Relaxed surfaces of Y6RhTe5 (C2/m)

Miller indices refer to the conventional cell with roughly a = 7.4 Å, b = 12.8 Å, c = 7.4 Å, beta = 109.5°. A slab's termination, or an adsorbate's site, needn't be the most stable one. Unless it was free, the lattice is the bulk crystal's, which may come from another functional.

A (010) slab (2 Rh, 10 Te and 12 Y atoms), relaxed in RPBE:
24
Lattice="7.6233 0 0 2.5902 7.2136 0 0 0 26.6982" pbc="T T F"
Te 3.812 0 7.673
Te 1.295 3.607 7.707
Y 6.541 1.564 8.265
Y 3.673 5.65 8.265
Y 2.338 1.611 9.93
Y 7.875 5.603 9.93
Te 5.107 3.607 10.038
Rh 0 0 10.083
Y 6.502 1.569 12.028
Y 3.711 5.645 12.028
Te 1.295 3.607 12.176
Te 3.812 0 12.39
Te 5.107 3.607 14.308
Te 0 0 14.522
Y 2.416 2.038 14.67
Y 7.797 5.175 14.67
Rh 1.295 3.607 16.616
Te 3.812 0 16.661
Y 6.58 1.996 16.768
Y 3.633 5.218 16.768
Y 2.378 2.043 18.433
Y 7.836 5.171 18.433
Te 0 0 18.992
Te 5.107 3.607 19.026

A (010) slab with H added as an adsorbate (1 H, 2 Rh, 10 Te and 12 Y atoms), relaxed in RPBE with the first 12 atoms held:
25
Lattice="7.6233 0 0 2.5902 7.2136 0 0 0 26.6982" pbc="T T F"
Te 3.812 0 6.423
Te 1.295 3.607 6.457
Y 6.541 1.564 7.015
Y 3.673 5.65 7.015
Y 2.338 1.611 8.68
Y 7.875 5.603 8.68
Rh 0 0 8.833
Te 5.107 3.607 8.788
Y 6.502 1.569 10.778
Y 3.711 5.645 10.778
Te 1.295 3.607 10.926
Te 3.812 0 11.14
Te 5.108 3.606 13.041
Te 0.002 0.002 13.257
Y 2.443 1.995 13.408
Y 7.771 5.224 13.404
Rh 1.298 3.609 15.269
Te 3.815 0.002 15.468
Y 6.52 1.957 15.478
Y 3.699 5.256 15.474
Y 2.287 2.173 17.271
Y 7.936 5.04 17.266
Te 5.11 3.608 17.705
Te 2.594 7.212 17.666
H 1.295 3.606 18.532

A (010) slab with H added as an adsorbate (1 H, 2 Rh, 10 Te and 12 Y atoms), relaxed in RPBE with the first 12 atoms held:
25
Lattice="7.6233 0 0 2.5902 7.2136 0 0 0 26.6982" pbc="T T F"
Te 3.812 0 6.423
Te 1.295 3.607 6.457
Y 6.541 1.564 7.015
Y 3.673 5.65 7.015
Y 2.338 1.611 8.68
Y 7.875 5.603 8.68
Rh 0 0 8.833
Te 5.107 3.607 8.788
Y 6.502 1.569 10.778
Y 3.711 5.645 10.778
Te 1.295 3.607 10.926
Te 3.812 0 11.14
Te 5.109 3.605 13.055
Te 0.015 0.002 13.286
Y 2.421 2.045 13.427
Y 7.805 5.209 13.379
H 7.24 4.167 15.334
Te 3.833 0.015 15.417
Rh 8.911 3.6 15.392
Y 6.588 1.958 15.539
Y 3.6 5.184 15.521
Y 2.403 2.035 17.205
Y 7.84 5.22 17.244
Te 5.115 3.603 17.8
Te 2.599 7.2 17.776

A (010) slab with CH3 added as an adsorbate (1 C, 3 H, 2 Rh, 10 Te and 12 Y atoms), relaxed in RPBE with the first 12 atoms held:
28
Lattice="7.6233 0 0 2.5902 7.2136 0 0 0 26.6982" pbc="T T F"
Te 3.812 0 6.423
Te 1.295 3.607 6.457
Y 6.541 1.564 7.015
Y 3.673 5.65 7.015
Y 2.338 1.611 8.68
Y 7.875 5.603 8.68
Rh 0 0 8.833
Te 5.107 3.607 8.788
Y 6.502 1.569 10.778
Y 3.711 5.645 10.778
Te 1.295 3.607 10.926
Te 3.812 0 11.14
Te 5.117 3.618 13.037
Te 7.619 0.006 13.253
Y 2.469 1.971 13.37
Y 7.798 5.197 13.442
Rh 8.901 3.634 15.282
Te 3.808 0.004 15.489
Y 6.506 1.98 15.464
Y 3.685 5.28 15.468
Y 2.24 2.234 17.24
Y 7.922 5.055 17.365
Te 7.612 0.05 17.648
Te 5.065 3.631 17.686
C 8.899 3.649 19.182
H 1.707 4.606 19.549
H 7.859 3.579 19.565
H 1.814 2.89 19.785

A (010) slab with CH3 added as an adsorbate (1 C, 3 H, 2 Rh, 10 Te and 12 Y atoms), relaxed in RPBE with the first 12 atoms held:
28
Lattice="7.6233 0 0 2.5902 7.2136 0 0 0 26.6982" pbc="T T F"
Te 3.812 0 6.423
Te 1.295 3.607 6.457
Y 6.541 1.564 7.015
Y 3.673 5.65 7.015
Y 2.338 1.611 8.68
Y 7.875 5.603 8.68
Rh 0 0 8.833
Te 5.107 3.607 8.788
Y 6.502 1.569 10.778
Y 3.711 5.645 10.778
Te 1.295 3.607 10.926
Te 3.812 0 11.14
Te 5.09 3.596 13.041
Te 2.594 7.209 13.256
Y 7.74 5.244 13.365
Y 2.405 2.025 13.454
Rh 1.314 3.575 15.288
Y 6.532 1.93 15.473
Y 3.709 5.231 15.469
Te 6.405 7.205 15.491
Y 7.98 4.966 17.233
Y 2.3 2.144 17.383
Te 5.156 3.576 17.692
Te 2.602 7.155 17.654
C 1.323 3.563 19.18
H 2.368 3.633 19.547
H 8.518 2.609 19.555
H 8.421 4.325 19.788
